Computed properties of Cs2CuNiCl6 (P-3m1)

Cs2CuNiCl6 was modelled from Rb2CuMnCl6 (P-3m1; itself a constructed crystal) by replacing Mn by Ni, then replacing Rb by Cs.

VASP relaxed the cell in r2SCAN, with PBE PAW potentials (Cl, Ni, Cu, Cs_sv), a 500 eV cutoff, Gaussian smearing of 0.1 eV. A copy was also relaxed with the machine-learned potential PET-OMat-S.

Computing times, on virtual CPUs of a shared Intel Xeon server
Method | k-points | One run
r2SCAN (VASP) | 5×5×5 | not given
r2SCAN (GPAW) | 5×5×5 | 5 min on 8 CPUs
r2SCAN+SOC (VASP) | 5×5×5 | not given
TM (VASP) | 5×5×5 | not given
r2SCAN+rVV10 (VASP) | 5×5×5 | not given
HSE12s (VASP) | 3×3×3 | not given
HSE06 (VASP) | 3×3×3 | not given
PET-OMat-S | n/a | under 1 s on 1 CPU
One run is the wall time to compute the 10-atom cell from scratch, at fixed geometry with those k-points, plus any analysis of its bands, orbitals and charges, which differs between methods.

A machine-learned potential finds that this structure, once disturbed, distorts and gains at least 16 meV per atom. r2SCAN often misses the gap of magnetic compounds like this one. The density of states is a broadened average over interpolated bands, and can be 20% or more from the value at the Fermi level itself. The spins were started parallel, and another order may lie lower.

data_Cs2CuNiCl6
_symmetry_space_group_name_H-M 'P-3m1'
_symmetry_Int_Tables_number 164
_cell_length_a 7.212
_cell_length_b 7.212
_cell_length_c 5.951
_cell_angle_alpha 90
_cell_angle_beta 90
_cell_angle_gamma 120
loop_
_atom_site_label
_atom_site_fract_x
_atom_site_fract_y
_atom_site_fract_z
Cl1 0.306 0.153 0.2533
Ni1 0 0 0.5
Cu1 0 0 0
Cs1 0.3333 0.6667 0.2466

At 0 K, PET-OMat-S finds it unstable, with imaginary vibration at the zone centre (down to 140i cm⁻¹).

Method | Formation energy (eV/atom) | Spin moment per atom (μB) | Volume per atom (Å³) | Density of states at E_F (states/eV per atom)
r2SCAN | −1.474 | 0.30 | 26.81 | 0.52
PET-OMat-S | −1.331 | n/a | 27.89 | n/a

It has no band gap in r2SCAN, and the states at the Fermi level are mainly Cu d and Cl p. PBEsol+DMFT in the program w2dynamics has no result, as it moved more charge than its fixed density allows.